Relaxed structures: P-6m2 WC(10-10) on I4/mcm SrS2(112)

6 cells of WC(10-10) on 1 of SrS2(112), with [1-210] along [11-1]; the film is strained by +1.6% and −0.8% in the plane and −0.2% along its normal. The learned potential PET-MAD placed the film on the substrate, for up to three pairs of terminations. DFT then relaxed up to 6 Å on each side of the interface, with the rest of the substrate held and the rest of the film rigid, and the same atoms of each slab alone.

The interface (30 C, 28 S, 14 Sr and 30 W atoms), relaxed in r2SCAN+rVV10:
102
Lattice="5.7617 0 0 0 8.6307 0 0 0 44.8" pbc="T T F"
S 4.644 6.473 6.758
S 3.701 1.102 7.481
S 3.706 3.219 7.481
Sr 0.785 4.351 7.575
Sr 0.781 8.599 7.577
S 3.04 6.478 8.123
S 1.259 2.158 9.654
Sr 3.385 0.006 10.338
Sr 3.382 4.313 10.337
S 0.512 5.419 10.361
S 0.517 7.526 10.361
S 5.45 2.159 11.067
S 3.808 6.473 12.515
Sr 0.14 0 13.212
S 3.021 1.106 13.212
S 3.021 3.209 13.212
Sr 0.14 4.315 13.212
S 2.234 6.473 13.908
S 0.576 2.158 15.374
Sr 2.67 0 16.071
Sr 2.67 4.315 16.071
S 5.551 5.422 16.071
S 5.551 7.524 16.071
S 4.763 2.158 16.768
S 3.106 6.473 18.234
Sr 5.199 0 18.93
S 2.319 1.106 18.93
S 2.319 3.209 18.93
Sr 5.199 4.315 18.93
S 1.531 6.473 19.627
S 5.606 2.097 21.104
Sr 1.961 4.277 21.768
S 4.85 5.409 21.791
S 4.873 7.523 21.779
Sr 1.966 8.601 21.783
S 4.01 2.163 22.51
S 2.408 6.427 23.943
S 1.631 3.049 24.481
Sr 4.533 4.269 24.672
Sr 4.362 8.578 24.697
S 1.427 1.068 25.189
S 0.799 6.606 25.431
C 1.403 1.043 27.025
C 1.404 6.761 27.097
C 4.28 1.028 27.165
C 4.289 6.796 27.186
C 1.4 3.895 27.319
C 4.281 3.906 27.272
W 2.864 2.477 27.895
W 5.708 2.481 27.894
W 2.86 5.315 27.895
W 5.72 5.322 27.917
W 2.873 8.226 27.881
W 5.704 8.222 27.895
C 2.836 1.026 29.547
C 5.728 1.024 29.549
C 2.843 3.898 29.591
C 5.721 3.901 29.594
C 2.838 6.78 29.552
C 5.728 6.78 29.564
W 1.401 2.46 30.406
W 4.282 2.459 30.403
W 1.402 5.342 30.408
W 4.28 5.341 30.404
W 1.402 8.218 30.392
W 4.28 8.218 30.385
C 1.403 1.023 32.071
C 4.284 1.023 32.071
C 1.403 3.9 32.071
C 4.284 3.9 32.071
C 1.403 6.777 32.071
C 4.284 6.777 32.071
W 2.84 2.463 32.909
W 5.721 2.463 32.909
W 2.84 5.34 32.909
W 5.721 5.34 32.909
W 2.84 8.217 32.909
W 5.721 8.217 32.909
C 2.838 1.023 34.576
C 5.719 1.023 34.576
C 2.838 3.9 34.576
C 5.719 3.9 34.576
C 2.838 6.776 34.576
C 5.719 6.776 34.576
W 1.398 2.463 35.431
W 4.279 2.463 35.431
W 1.398 5.34 35.431
W 4.279 5.34 35.431
W 1.398 8.217 35.431
W 4.279 8.217 35.431
C 1.394 1.023 37.134
C 4.275 1.023 37.134
C 1.394 3.9 37.134
C 4.275 3.9 37.134
C 1.394 6.777 37.134
C 4.275 6.777 37.134
W 2.834 2.462 37.857
W 5.715 2.462 37.857
W 2.834 5.339 37.857
W 5.715 5.339 37.857
W 2.834 8.216 37.857
W 5.715 8.216 37.857

The slab of I4/mcm SrS2(112) alone (28 S and 14 Sr atoms), relaxed in r2SCAN+rVV10:
42
Lattice="5.7617 0 0 0 8.6307 0 0 0 32" pbc="T T F"
S 4.644 6.473 6.692
S 3.701 1.102 7.415
S 3.706 3.219 7.415
Sr 0.785 4.351 7.509
Sr 0.781 8.599 7.51
S 3.04 6.478 8.057
S 1.259 2.158 9.588
Sr 3.385 0.006 10.272
Sr 3.382 4.313 10.271
S 0.512 5.419 10.295
S 0.517 7.526 10.295
S 5.45 2.159 11.001
S 3.808 6.473 12.449
Sr 0.14 0 13.146
S 3.021 1.106 13.146
S 3.021 3.209 13.146
Sr 0.14 4.315 13.146
S 2.234 6.473 13.842
S 0.576 2.158 15.308
Sr 2.67 0 16.005
Sr 2.67 4.315 16.005
S 5.551 5.422 16.005
S 5.551 7.524 16.005
S 4.763 2.158 16.701
S 3.106 6.473 18.168
Sr 5.199 0 18.864
S 2.319 1.106 18.864
S 2.319 3.209 18.864
Sr 5.199 4.315 18.864
S 1.531 6.473 19.561
S 5.652 2.155 21.015
Sr 1.958 0.002 21.747
Sr 1.957 4.309 21.747
S 4.826 5.416 21.71
S 4.827 7.526 21.709
S 4.086 2.156 22.431
S 2.329 6.469 23.943
Sr 4.564 4.341 24.494
Sr 4.564 8.596 24.493
S 1.638 1.091 24.581
S 1.639 3.216 24.579
S 0.689 6.469 25.285

The strained slab of P-6m2 WC(10-10) alone (30 C and 30 W atoms), relaxed in r2SCAN+rVV10:
60
Lattice="5.7617 0 0 0 8.6307 0 0 0 24" pbc="T T F"
C 1.358 0.916 6.7
C 4.239 0.916 6.7
C 1.359 3.793 6.7
C 4.239 3.793 6.7
C 1.358 6.67 6.7
C 4.239 6.67 6.7
W 2.799 2.355 7.293
W 5.679 2.355 7.293
W 2.799 5.231 7.293
W 5.679 5.231 7.293
W 2.799 8.108 7.293
W 5.679 8.108 7.293
C 2.799 0.916 9.014
C 5.679 0.916 9.014
C 2.799 3.793 9.014
C 5.679 3.793 9.014
C 2.799 6.67 9.014
C 5.679 6.67 9.014
W 1.358 2.354 9.834
W 4.239 2.354 9.834
W 1.358 5.231 9.834
W 4.239 5.231 9.834
W 1.358 8.108 9.834
W 4.239 8.108 9.834
C 1.36 0.915 11.511
C 4.24 0.915 11.511
C 1.36 3.792 11.511
C 4.24 3.792 11.511
C 1.36 6.669 11.511
C 4.24 6.669 11.511
W 2.797 2.355 12.349
W 5.678 2.355 12.349
W 2.797 5.232 12.349
W 5.678 5.232 12.349
W 2.797 8.109 12.349
W 5.678 8.109 12.349
C 2.795 0.915 14.015
C 5.676 0.915 14.015
C 2.795 3.792 14.015
C 5.676 3.792 14.015
C 2.795 6.668 14.015
C 5.676 6.668 14.015
W 1.355 2.356 14.87
W 4.236 2.356 14.87
W 1.355 5.232 14.87
W 4.236 5.232 14.87
W 1.355 8.109 14.87
W 4.236 8.109 14.87
C 1.351 0.915 16.573
C 4.232 0.915 16.573
C 1.351 3.792 16.573
C 4.232 3.792 16.573
C 1.351 6.669 16.573
C 4.232 6.669 16.573
W 2.791 2.354 17.297
W 5.672 2.354 17.297
W 2.791 5.231 17.297
W 5.672 5.231 17.297
W 2.791 8.108 17.297
W 5.672 8.108 17.297
